Relaxed structures from a DFT study of Cu substituting for Al at the coincidence interface of Al-terminated θ-CuAl2(001) with two sheets of graphene

They can include metastable forms and reference structures, such as a clean host or a free molecule. Learned potentials proposed many of the starting structures, and made any amorphous part.

A periodic cell (Al60C80Cu30), relaxed in r2SCAN+rVV10 with the first 58 atoms held:
170
Lattice="5.9905 5.9905 0 -11.981 5.9905 0 -0.4196 -0.4196 19.7198" pbc="T T T"
C -1.664 1.918 14.944
C -3.055 2.309 14.935
C 0.729 2.502 14.941
C -0.66 2.914 14.92
C -5.859 3.106 14.927
C -7.25 3.51 14.918
C -1.061 4.307 14.917
C -2.451 4.716 14.936
C -7.655 4.902 14.927
C -9.041 5.315 14.938
C -0.06 5.302 14.94
C -5.254 5.507 14.93
C 3.722 5.499 14.941
C 2.335 5.91 14.925
C -2.864 6.102 14.932
C -4.254 6.506 14.918
C -9.45 6.704 14.92
C -10.842 7.105 14.925
C 1.934 7.302 14.92
C -8.452 7.706 14.935
C 0.545 7.71 14.938
C -4.659 7.897 14.932
C -6.044 8.309 14.936
C -2.257 8.504 14.942
C -8.843 9.097 14.944
C -6.454 9.7 14.917
C -7.846 10.1 14.92
C -5.459 10.701 14.94
C -1.261 0.516 14.996
C 1.737 3.51 14.996
C -3.456 3.708 14.985
C -4.858 4.113 14.963
C 1.332 4.911 14.953
C -6.648 5.902 14.963
C -11.84 6.102 14.953
C -0.46 6.701 14.998
C -1.862 7.109 14.981
C -7.053 7.305 14.985
C -3.652 8.898 14.981
C -4.059 10.301 14.998
Cu -1.098 0.675 17.244
Cu 1.895 3.673 17.244
Cu -3.961 3.789 17.232
Cu -6.971 6.799 17.232
Cu -0.973 6.787 17.231
Cu -3.974 9.788 17.231
Al -3.086 1.701 18.49
Al -6.033 2.825 18.484
Al -0.11 2.755 18.494
Al -7.935 4.728 18.484
Al -1.942 4.727 18.487
Al 3.975 4.66 18.494
Al -10.982 5.792 18.486
Al -4.933 5.828 18.483
Al 1.022 5.769 18.486
Al -9.06 7.675 18.49
Al -3.03 7.73 18.478
Al -6.034 8.819 18.487
Al 1.436 2.109 1.109
Al -1.547 3.215 1.099
Al -5.629 5.133 1.088
Al 0.34 5.122 1.11
Al -8.628 6.227 1.1
Al -2.636 6.229 1.102
Al 3.327 6.207 1.109
Al -4.529 8.125 1.1
Al 1.457 8.125 1.103
Al -7.543 9.212 1.098
Al -1.533 9.225 1.108
Al -5.643 11.104 1.108
Cu -0.609 1.169 2.294
Cu -3.588 4.179 2.287
Cu 2.388 4.163 2.294
Cu -6.582 7.172 2.284
Cu -0.592 7.174 2.293
Cu -3.587 10.169 2.291
Al -2.631 2.142 3.475
Al -5.62 3.21 3.48
Al 0.359 3.203 3.482
Al -7.548 5.14 3.475
Al -1.559 5.143 3.48
Al 4.423 5.133 3.482
Al -10.549 6.202 3.476
Al -4.553 6.207 3.469
Al 1.433 6.203 3.478
Al -8.62 8.131 3.472
Al -2.625 8.136 3.475
Al -5.62 9.202 3.474
Cu -0.597 1.174 4.689
Cu -3.59 4.174 4.683
Cu 2.393 4.173 4.689
Cu -6.588 7.171 4.678
Cu -0.598 7.172 4.692
Cu -3.59 10.163 4.688
Al -4.539 2.127 5.849
Al 1.452 2.125 5.847
Al -1.538 3.226 5.841
Al -5.646 5.12 5.831
Al 0.345 5.124 5.849
Al -8.636 6.223 5.84
Al -2.648 6.219 5.848
Al 3.344 6.223 5.848
Al -4.54 8.112 5.841
Al -7.531 9.221 5.836
Al -5.64 11.109 5.847
Al -1.543 9.217 5.853
Cu -0.59 1.177 7.141
Cu -3.591 4.17 7.132
Cu 2.399 4.179 7.138
Cu -6.592 7.172 7.124
Cu -0.602 7.172 7.148
Cu -3.591 10.159 7.14
Al -2.662 2.102 8.097
Al -5.674 3.265 8.095
Al 0.328 3.253 8.099
Al -7.513 5.107 8.099
Al -1.515 5.089 8.096
Al 4.479 5.092 8.096
Al -4.543 6.221 8.105
Al -10.485 6.251 8.093
Al 1.484 6.259 8.097
Al -8.657 8.102 8.094
Al -2.705 8.062 8.088
Al -5.666 9.236 8.097
C -0.238 1.439 11.613
C -1.63 1.844 11.615
C 0.766 2.443 11.615
C -4.43 2.638 11.617
C -5.824 3.043 11.614
C -2.034 3.238 11.617
C -3.427 3.642 11.617
C 0.361 3.836 11.617
C -1.031 4.24 11.62
C -6.228 4.436 11.62
C 2.757 4.435 11.613
C -7.62 4.84 11.615
C 1.365 4.839 11.614
C -3.831 5.034 11.615
C -5.225 5.438 11.615
C 3.761 5.439 11.614
C -10.42 5.634 11.614
C -1.436 5.633 11.615
C -11.815 6.038 11.614
C -2.829 6.038 11.618
C -8.025 6.233 11.617
C 0.961 6.233 11.613
C -9.418 6.637 11.621
C -0.432 6.638 11.614
C -5.629 6.832 11.615
C 3.356 6.832 11.619
C -7.022 7.237 11.617
C 1.964 7.236 11.62
C -3.233 7.43 11.619
C -4.625 7.835 11.618
C -9.822 8.029 11.62
C -0.836 8.029 11.612
C -2.23 8.434 11.612
C -7.426 8.629 11.617
C -8.82 9.033 11.615
C -5.03 9.228 11.615
C -6.423 9.632 11.62
C -2.634 9.827 11.613
C -4.026 10.231 11.614
C -6.827 11.024 11.618
Cu -1.041 0.731 19.618
Cu 1.95 3.73 19.619
Cu -3.998 3.766 19.607
Cu -6.995 6.763 19.605
Cu -1.005 6.763 19.612
Cu -3.997 9.755 19.611

A periodic cell (Al59C80Cu31), relaxed in r2SCAN+rVV10 with the first 58 atoms held:
170
Lattice="5.9905 5.9905 0 -11.981 5.9905 0 -0.4196 -0.4196 19.7198" pbc="T T T"
C -1.664 1.918 14.944
C -3.055 2.309 14.935
C 0.729 2.502 14.941
C -0.66 2.914 14.92
C -5.859 3.106 14.927
C -7.25 3.51 14.918
C -1.061 4.307 14.917
C -2.451 4.716 14.936
C -7.655 4.902 14.927
C -9.041 5.315 14.938
C -0.06 5.302 14.94
C -5.254 5.507 14.93
C 3.722 5.499 14.941
C 2.335 5.91 14.925
C -2.864 6.102 14.932
C -4.254 6.506 14.918
C -9.45 6.704 14.92
C -10.842 7.105 14.925
C 1.934 7.302 14.92
C -8.452 7.706 14.935
C 0.545 7.71 14.938
C -4.659 7.897 14.932
C -6.044 8.309 14.936
C -2.257 8.504 14.942
C -8.843 9.097 14.944
C -6.454 9.7 14.917
C -7.846 10.1 14.92
C -5.459 10.701 14.94
C -1.261 0.516 14.996
C 1.737 3.51 14.996
C -3.456 3.708 14.985
C -4.858 4.113 14.963
C 1.332 4.911 14.953
C -6.648 5.902 14.963
C -11.84 6.102 14.953
C -0.46 6.701 14.998
C -1.862 7.109 14.981
C -7.053 7.305 14.985
C -3.652 8.898 14.981
C -4.059 10.301 14.998
Cu -1.098 0.675 17.244
Cu 1.895 3.673 17.244
Cu -3.961 3.789 17.232
Cu -6.971 6.799 17.232
Cu -0.973 6.787 17.231
Cu -3.974 9.788 17.231
Al -3.086 1.701 18.49
Al -6.033 2.825 18.484
Al -0.11 2.755 18.494
Al -7.935 4.728 18.484
Al -1.942 4.727 18.487
Al 3.975 4.66 18.494
Al -10.982 5.792 18.486
Al -4.933 5.828 18.483
Al 1.022 5.769 18.486
Al -9.06 7.675 18.49
Al -3.03 7.73 18.478
Al -6.034 8.819 18.487
Al 1.434 2.112 1.116
Al -1.542 3.216 1.095
Al -5.632 5.136 1.083
Al 0.344 5.122 1.114
Al -8.63 6.229 1.1
Al -2.631 6.231 1.105
Al 3.327 6.204 1.112
Al -4.528 8.125 1.096
Al 1.458 8.117 1.101
Al -7.545 9.217 1.102
Al -1.529 9.221 1.111
Al -5.639 11.104 1.108
Cu -0.608 1.169 2.295
Cu -3.586 4.179 2.27
Cu 2.385 4.164 2.309
Cu -6.582 7.18 2.275
Cu -0.587 7.168 2.302
Cu -3.584 10.169 2.284
Al -2.634 2.136 3.467
Al -5.626 3.211 3.472
Al 0.377 3.194 3.512
Al -7.546 5.149 3.471
Al -1.542 5.135 3.485
Al 4.42 5.133 3.492
Al -10.541 6.207 3.475
Al -4.551 6.22 3.452
Al 1.432 6.197 3.507
Al -8.627 8.137 3.485
Al -2.615 8.137 3.482
Al -5.616 9.211 3.471
Cu -3.597 4.19 4.648
Cu -0.581 1.168 4.687
Cu 2.399 4.181 4.719
Cu -6.587 7.184 4.662
Cu -0.586 7.171 4.712
Cu -3.576 10.166 4.679
Al -4.514 2.15 5.834
Al -1.535 3.233 5.787
Al -5.658 5.129 5.802
Al -2.62 6.214 5.847
Al 3.361 6.236 5.848
Al -8.662 6.258 5.819
Al -4.531 8.109 5.824
Al -7.547 9.218 5.848
Al -5.631 11.096 5.843
Al 0.378 5.146 5.937
Al -1.539 9.215 5.854
Al 1.408 2.196 5.959
Cu -0.597 1.114 7.121
Cu -3.61 4.198 7.074
Cu -6.601 7.176 7.1
Cu -3.584 10.153 7.128
Cu 2.392 4.233 7.201
Cu -0.555 7.185 7.189
Cu 0.082 3.356 7.82
Al -5.655 3.302 8.094
Al 4.508 5.05 8.116
Al -7.529 5.132 8.091
Al -1.561 5.115 8.135
Al -10.483 6.243 8.103
Al -4.563 6.221 8.086
Al 1.707 6.481 8.092
Al -2.701 8.041 8.078
Al -8.665 8.113 8.116
Al -5.63 9.195 8.113
Al -2.395 2.373 8.249
C -1.253 0.533 11.622
C -0.25 1.536 11.615
C -3.05 2.329 11.62
C -4.444 2.733 11.619
C -0.653 2.928 11.614
C -2.046 3.333 11.619
C -7.243 3.527 11.627
C 1.742 3.527 11.61
C 0.35 3.931 11.608
C -4.848 4.126 11.628
C -6.24 4.53 11.632
C 2.745 4.53 11.612
C -2.451 4.725 11.618
C -3.844 5.13 11.624
C -9.04 5.324 11.61
C -0.054 5.324 11.605
C -10.434 5.729 11.605
C -1.448 5.729 11.61
C -6.644 5.923 11.623
C 2.342 5.923 11.613
C -8.037 6.327 11.611
C 0.949 6.327 11.604
C -4.248 6.522 11.625
C -5.641 6.926 11.619
C 3.345 6.926 11.624
C -10.839 7.123 11.609
C -1.852 7.122 11.621
C -3.245 7.526 11.627
C -8.442 7.721 11.607
C 0.544 7.721 11.612
C -9.836 8.126 11.61
C -0.849 8.125 11.62
C -6.046 8.319 11.61
C -7.439 8.724 11.61
C -3.648 8.918 11.621
C -5.042 9.323 11.61
C -2.645 9.922 11.62
C -7.843 10.117 11.614
C -5.447 10.716 11.612
C -6.839 11.12 11.617
Cu -1.041 0.73 19.619
Cu 1.95 3.729 19.625
Cu -3.997 3.766 19.601
Cu -6.997 6.765 19.601
Cu -1.006 6.762 19.613
Cu -3.993 9.755 19.608

A periodic cell (Al59C80Cu31), relaxed in r2SCAN+rVV10 with the first 58 atoms held:
170
Lattice="5.9905 5.9905 0 -11.981 5.9905 0 -0.4196 -0.4196 19.7198" pbc="T T T"
C -1.664 1.918 14.944
C -3.055 2.309 14.935
C 0.729 2.502 14.941
C -0.66 2.914 14.92
C -5.859 3.106 14.927
C -7.25 3.51 14.918
C -1.061 4.307 14.917
C -2.451 4.716 14.936
C -7.655 4.902 14.927
C -9.041 5.315 14.938
C -0.06 5.302 14.94
C -5.254 5.507 14.93
C 3.722 5.499 14.941
C 2.335 5.91 14.925
C -2.864 6.102 14.932
C -4.254 6.506 14.918
C -9.45 6.704 14.92
C -10.842 7.105 14.925
C 1.934 7.302 14.92
C -8.452 7.706 14.935
C 0.545 7.71 14.938
C -4.659 7.897 14.932
C -6.044 8.309 14.936
C -2.257 8.504 14.942
C -8.843 9.097 14.944
C -6.454 9.7 14.917
C -7.846 10.1 14.92
C -5.459 10.701 14.94
C -1.261 0.516 14.996
C 1.737 3.51 14.996
C -3.456 3.708 14.985
C -4.858 4.113 14.963
C 1.332 4.911 14.953
C -6.648 5.902 14.963
C -11.84 6.102 14.953
C -0.46 6.701 14.998
C -1.862 7.109 14.981
C -7.053 7.305 14.985
C -3.652 8.898 14.981
C -4.059 10.301 14.998
Cu -1.098 0.675 17.244
Cu 1.895 3.673 17.244
Cu -3.961 3.789 17.232
Cu -6.971 6.799 17.232
Cu -0.973 6.787 17.231
Cu -3.974 9.788 17.231
Al -3.086 1.701 18.49
Al -6.033 2.825 18.484
Al -0.11 2.755 18.494
Al -7.935 4.728 18.484
Al -1.942 4.727 18.487
Al 3.975 4.66 18.494
Al -10.982 5.792 18.486
Al -4.933 5.828 18.483
Al 1.022 5.769 18.486
Al -9.06 7.675 18.49
Al -3.03 7.73 18.478
Al -6.034 8.819 18.487
Al 1.437 2.106 1.105
Al -1.545 3.214 1.098
Al -5.635 5.139 1.09
Al 0.343 5.119 1.109
Al -8.628 6.227 1.105
Al -2.645 6.239 1.091
Al 3.337 6.194 1.116
Al -4.538 8.132 1.108
Al 1.467 8.113 1.099
Al -7.544 9.215 1.107
Al -1.538 9.23 1.109
Al -5.645 11.103 1.114
Cu -0.606 1.165 2.29
Cu -3.593 4.177 2.269
Cu 2.391 4.158 2.293
Cu -6.585 7.182 2.295
Cu -0.59 7.177 2.276
Cu -3.596 10.17 2.298
Al -2.63 2.125 3.479
Al -5.631 3.22 3.464
Al 0.352 3.208 3.475
Al -1.562 5.144 3.453
Al -7.562 5.153 3.493
Al -10.555 6.205 3.479
Al -4.562 6.215 3.466
Al 1.448 6.195 3.489
Al -8.627 8.132 3.481
Al -2.636 8.141 3.471
Al -5.655 9.235 3.493
Al 4.365 5.186 3.569
Cu -3.604 4.179 4.647
Cu -0.589 1.206 4.684
Cu 2.357 4.152 4.692
Cu -6.594 7.184 4.697
Cu -0.605 7.181 4.656
Cu -3.606 10.165 4.7
Al -4.487 2.07 5.786
Al -1.559 3.238 5.809
Al -5.65 5.123 5.821
Al 0.335 5.141 5.822
Al -2.653 6.224 5.799
Cu 3.268 6.288 5.755
Al -7.571 9.24 5.843
Al -1.546 9.22 5.837
Al -5.672 11.138 5.831
Al 1.452 2.113 5.854
Al -8.629 6.205 5.871
Al -4.555 8.125 5.881
Cu -0.57 1.234 7.111
Cu 2.34 4.135 7.123
Cu -3.595 4.155 7.071
Cu -0.582 7.172 7.09
Cu -6.58 7.18 7.164
Cu -3.597 10.143 7.166
Al -2.662 2.077 8.027
Al 4.327 5.242 7.967
Al 1.517 6.244 8.025
Al -5.594 3.188 8.089
Al 0.202 3.365 8.06
Al -7.448 5.04 8.083
Al -1.636 5.205 8.14
Al -10.525 6.221 8.114
Al -4.503 6.195 8.085
Al -2.659 8.042 8.076
Al -8.683 8.065 8.101
Al -5.792 9.37 8.062
C -1.29 0.657 11.613
C -2.682 1.06 11.612
C 1.105 1.257 11.608
C -0.287 1.66 11.611
C 2.108 2.26 11.61
C -3.087 2.453 11.606
C -4.481 2.858 11.606
C -0.691 3.053 11.609
C -2.084 3.456 11.606
C -7.281 3.652 11.622
C 1.705 3.652 11.613
C -8.673 4.056 11.615
C 0.313 4.056 11.611
C -4.885 4.251 11.616
C 4.101 4.251 11.608
C -6.277 4.655 11.624
C 2.709 4.655 11.61
C -2.489 4.849 11.603
C -3.882 5.254 11.611
C 5.105 5.254 11.61
C -9.077 5.449 11.607
C -0.091 5.449 11.608
C -10.471 5.854 11.601
C -1.484 5.853 11.603
C -6.681 6.048 11.617
C 2.305 6.047 11.61
C -8.074 6.452 11.607
C 0.912 6.452 11.604
C -4.286 6.647 11.616
C -5.678 7.051 11.613
C -1.89 7.247 11.614
C -3.282 7.651 11.62
C -8.479 7.845 11.603
C 0.507 7.845 11.605
C -0.886 8.25 11.614
C -6.083 8.444 11.605
C -7.475 8.849 11.604
C -3.686 9.043 11.615
C -5.079 9.448 11.605
C -5.484 10.841 11.606
Cu -1.041 0.73 19.616
Cu 1.951 3.729 19.618
Cu -3.999 3.766 19.601
Cu -6.997 6.764 19.608
Cu -1.004 6.764 19.607
Cu -3.998 9.757 19.613

A periodic cell (Al59C80Cu31), relaxed in r2SCAN+rVV10 with the first 58 atoms held:
170
Lattice="5.9905 5.9905 0 -11.981 5.9905 0 -0.4196 -0.4196 19.7198" pbc="T T T"
C -1.664 1.918 14.944
C -3.055 2.309 14.935
C 0.729 2.502 14.941
C -0.66 2.914 14.92
C -5.859 3.106 14.927
C -7.25 3.51 14.918
C -1.061 4.307 14.917
C -2.451 4.716 14.936
C -7.655 4.902 14.927
C -9.041 5.315 14.938
C -0.06 5.302 14.94
C -5.254 5.507 14.93
C 3.722 5.499 14.941
C 2.335 5.91 14.925
C -2.864 6.102 14.932
C -4.254 6.506 14.918
C -9.45 6.704 14.92
C -10.842 7.105 14.925
C 1.934 7.302 14.92
C -8.452 7.706 14.935
C 0.545 7.71 14.938
C -4.659 7.897 14.932
C -6.044 8.309 14.936
C -2.257 8.504 14.942
C -8.843 9.097 14.944
C -6.454 9.7 14.917
C -7.846 10.1 14.92
C -5.459 10.701 14.94
C -1.261 0.516 14.996
C 1.737 3.51 14.996
C -3.456 3.708 14.985
C -4.858 4.113 14.963
C 1.332 4.911 14.953
C -6.648 5.902 14.963
C -11.84 6.102 14.953
C -0.46 6.701 14.998
C -1.862 7.109 14.981
C -7.053 7.305 14.985
C -3.652 8.898 14.981
C -4.059 10.301 14.998
Cu -1.098 0.675 17.244
Cu 1.895 3.673 17.244
Cu -3.961 3.789 17.232
Cu -6.971 6.799 17.232
Cu -0.973 6.787 17.231
Cu -3.974 9.788 17.231
Al -3.086 1.701 18.49
Al -6.033 2.825 18.484
Al -0.11 2.755 18.494
Al -7.935 4.728 18.484
Al -1.942 4.727 18.487
Al 3.975 4.66 18.494
Al -10.982 5.792 18.486
Al -4.933 5.828 18.483
Al 1.022 5.769 18.486
Al -9.06 7.675 18.49
Al -3.03 7.73 18.478
Al -6.034 8.819 18.487
Al 1.433 2.103 1.111
Al -1.546 3.211 1.096
Al -5.623 5.14 1.09
Al 0.336 5.121 1.108
Al -8.627 6.222 1.107
Al -2.642 6.23 1.104
Al 3.323 6.204 1.111
Al -4.53 8.12 1.103
Al 1.452 8.124 1.107
Al -7.548 9.213 1.097
Al -1.527 9.232 1.115
Al -5.643 11.099 1.107
Cu -0.613 1.162 2.293
Cu -3.585 4.175 2.277
Cu 2.381 4.157 2.294
Cu -6.584 7.175 2.278
Cu -0.598 7.179 2.291
Cu -3.581 10.162 2.291
Al -2.639 2.12 3.464
Al -5.621 3.226 3.5
Al 0.353 3.188 3.487
Al -7.533 5.141 3.501
Al -1.558 5.133 3.467
Al 4.409 5.125 3.485
Al -4.611 6.148 3.539
Al -10.557 6.19 3.477
Al 1.421 6.194 3.479
Al -8.639 8.122 3.466
Al -2.658 8.102 3.481
Al -5.63 9.204 3.466
Cu -0.61 1.155 4.691
Cu -3.566 4.132 4.666
Cu 2.376 4.16 4.692
Cu -6.628 7.194 4.667
Cu -0.616 7.162 4.682
Cu -3.598 10.143 4.681
Cu -5.717 5.04 5.707
Al -4.559 2.118 5.83
Al -1.522 3.209 5.835
Al 0.342 5.13 5.846
Al -8.643 6.201 5.831
Al -2.677 6.195 5.808
Al -4.565 8.084 5.805
Al -7.548 9.234 5.836
Al -1.502 9.254 5.844
Al -5.632 11.102 5.841
Al 1.427 2.111 5.862
Al 3.332 6.197 5.863
Cu -3.551 4.129 7.075
Cu -6.633 7.21 7.078
Cu -0.622 7.195 7.136
Cu -3.56 10.14 7.133
Cu -0.61 1.172 7.153
Cu 2.395 4.161 7.154
Al -4.666 6.094 7.935
Al -5.628 3.302 8.041
Al -7.447 5.126 8.034
Al -2.803 7.962 8.025
Al -2.714 2.065 8.084
Al 0.279 3.29 8.091
Al 4.521 5.042 8.088
Al -1.556 5.141 8.1
Al -10.526 6.196 8.118
Al 1.433 6.228 8.118
Al -8.706 8.044 8.081
Al -5.607 9.199 8.104
C -1.131 0.632 11.617
C -2.523 1.035 11.613
C -0.128 1.636 11.615
C -2.928 2.429 11.603
C -4.322 2.834 11.603
C -0.532 3.028 11.612
C -1.925 3.432 11.604
C -7.121 3.628 11.615
C 1.864 3.627 11.617
C -8.514 4.031 11.609
C 0.472 4.032 11.614
C -4.726 4.227 11.61
C -6.118 4.63 11.617
C 2.868 4.631 11.615
C -2.329 4.825 11.599
C -3.723 5.23 11.605
C -8.918 5.424 11.603
C 0.068 5.424 11.608
C -10.312 5.829 11.604
C -1.325 5.829 11.601
C -6.522 6.023 11.61
C 2.465 6.023 11.612
C -7.915 6.427 11.603
C 1.071 6.428 11.603
C -4.126 6.622 11.609
C -5.519 7.026 11.605
C -10.716 7.223 11.613
C -1.73 7.222 11.609
C -3.123 7.626 11.611
C -8.32 7.821 11.603
C 0.666 7.821 11.603
C -9.713 8.226 11.613
C -0.727 8.226 11.609
C -5.923 8.419 11.599
C -7.316 8.824 11.604
C -3.526 9.019 11.609
C -4.92 9.423 11.601
C -7.721 10.217 11.611
C -5.324 10.816 11.608
C -6.717 11.22 11.614
Cu -1.042 0.728 19.618
Cu 1.947 3.728 19.619
Cu -3.997 3.765 19.602
Cu -6.996 6.764 19.601
Cu -1.006 6.764 19.612
Cu -3.996 9.755 19.612

A periodic cell (Al59C80Cu31), relaxed in r2SCAN+rVV10 with the first 58 atoms held:
170
Lattice="5.9905 5.9905 0 -11.981 5.9905 0 -0.4196 -0.4196 19.7198" pbc="T T T"
C -1.664 1.918 14.944
C -3.055 2.309 14.935
C 0.729 2.502 14.941
C -0.66 2.914 14.92
C -5.859 3.106 14.927
C -7.25 3.51 14.918
C -1.061 4.307 14.917
C -2.451 4.716 14.936
C -7.655 4.902 14.927
C -9.041 5.315 14.938
C -0.06 5.302 14.94
C -5.254 5.507 14.93
C 3.722 5.499 14.941
C 2.335 5.91 14.925
C -2.864 6.102 14.932
C -4.254 6.506 14.918
C -9.45 6.704 14.92
C -10.842 7.105 14.925
C 1.934 7.302 14.92
C -8.452 7.706 14.935
C 0.545 7.71 14.938
C -4.659 7.897 14.932
C -6.044 8.309 14.936
C -2.257 8.504 14.942
C -8.843 9.097 14.944
C -6.454 9.7 14.917
C -7.846 10.1 14.92
C -5.459 10.701 14.94
C -1.261 0.516 14.996
C 1.737 3.51 14.996
C -3.456 3.708 14.985
C -4.858 4.113 14.963
C 1.332 4.911 14.953
C -6.648 5.902 14.963
C -11.84 6.102 14.953
C -0.46 6.701 14.998
C -1.862 7.109 14.981
C -7.053 7.305 14.985
C -3.652 8.898 14.981
C -4.059 10.301 14.998
Cu -1.098 0.675 17.244
Cu 1.895 3.673 17.244
Cu -3.961 3.789 17.232
Cu -6.971 6.799 17.232
Cu -0.973 6.787 17.231
Cu -3.974 9.788 17.231
Al -3.086 1.701 18.49
Al -6.033 2.825 18.484
Al -0.11 2.755 18.494
Al -7.935 4.728 18.484
Al -1.942 4.727 18.487
Al 3.975 4.66 18.494
Al -10.982 5.792 18.486
Al -4.933 5.828 18.483
Al 1.022 5.769 18.486
Al -9.06 7.675 18.49
Al -3.03 7.73 18.478
Al -6.034 8.819 18.487
Al 1.437 2.108 1.114
Al -1.541 3.208 1.102
Al -5.629 5.133 1.088
Al 0.348 5.115 1.111
Al -8.628 6.229 1.096
Al -2.645 6.238 1.102
Al 3.336 6.198 1.119
Al -4.539 8.134 1.105
Al 1.467 8.114 1.092
Al -7.539 9.213 1.105
Al -1.532 9.225 1.109
Al -5.641 11.1 1.116
Cu -0.604 1.158 2.306
Cu -3.58 4.178 2.271
Cu 2.398 4.159 2.307
Cu -6.583 7.175 2.278
Cu -0.589 7.166 2.278
Cu -3.588 10.171 2.284
Al -2.62 2.13 3.475
Al -5.611 3.204 3.456
Al 0.376 3.187 3.506
Al -7.536 5.131 3.461
Al -1.544 5.129 3.468
Al 4.458 5.097 3.503
Al -10.54 6.2 3.479
Al -4.552 6.219 3.474
Al 1.447 6.192 3.479
Al -8.611 8.127 3.477
Al -2.637 8.137 3.484
Al -5.561 9.146 3.559
Cu -0.589 1.156 4.71
Cu -3.574 4.165 4.651
Cu 2.413 4.164 4.711
Cu -6.596 7.134 4.67
Cu -0.585 7.157 4.659
Cu -3.55 10.177 4.679
Cu -4.46 8.036 5.739
Al -4.524 2.114 5.804
Al -1.53 3.218 5.836
Al -5.621 5.106 5.803
Al 0.357 5.117 5.845
Al -8.64 6.231 5.835
Al -2.691 6.269 5.788
Al -7.498 9.184 5.83
Al -1.523 9.197 5.818
Al -5.601 11.08 5.838
Al 1.441 2.137 5.885
Al 3.366 6.2 5.898
Cu -3.584 4.184 7.079
Cu -6.61 7.114 7.089
Cu -0.61 7.167 7.094
Cu -3.529 10.192 7.101
Cu -0.6 1.163 7.183
Cu 2.414 4.185 7.184
Al -4.53 6.26 8.024
Al -2.719 8.086 8.01
Al -5.496 9.074 7.97
Al -2.693 2.134 8.095
Al -5.57 3.167 8.12
Al 0.265 3.313 8.095
Al 4.625 4.945 8.064
Al -7.408 5.009 8.056
Al -1.585 5.162 8.098
Al -10.48 6.24 8.105
Al 1.452 6.28 8.097
Al -8.638 8.085 8.105
C -1.229 0.609 11.612
C -2.621 1.012 11.61
C 1.167 1.209 11.608
C -0.226 1.612 11.612
C 2.17 2.212 11.611
C -3.026 2.405 11.605
C -4.42 2.811 11.606
C -0.63 3.005 11.611
C -2.022 3.409 11.606
C -7.219 3.604 11.619
C 1.767 3.604 11.614
C -8.612 4.008 11.612
C 0.374 4.008 11.612
C -4.824 4.204 11.614
C 4.163 4.203 11.606
C -6.216 4.607 11.621
C 2.77 4.607 11.61
C -2.427 4.802 11.603
C -3.82 5.207 11.61
C 5.166 5.206 11.607
C -9.016 5.401 11.603
C -0.03 5.401 11.607
C -10.409 5.806 11.599
C -1.423 5.806 11.603
C -6.62 6 11.613
C 2.367 5.999 11.607
C -8.013 6.404 11.604
C 0.973 6.404 11.602
C -4.224 6.599 11.613
C -5.617 7.003 11.609
C -1.828 7.199 11.612
C -3.221 7.603 11.617
C -8.418 7.797 11.602
C 0.568 7.798 11.605
C -0.825 8.203 11.612
C -6.021 8.396 11.601
C -7.414 8.801 11.602
C -3.625 8.995 11.612
C -5.018 9.4 11.602
C -5.422 10.792 11.604
Cu -1.039 0.729 19.622
Cu 1.952 3.727 19.623
Cu -3.995 3.766 19.602
Cu -6.994 6.763 19.602
Cu -1.005 6.761 19.608
Cu -3.997 9.755 19.607
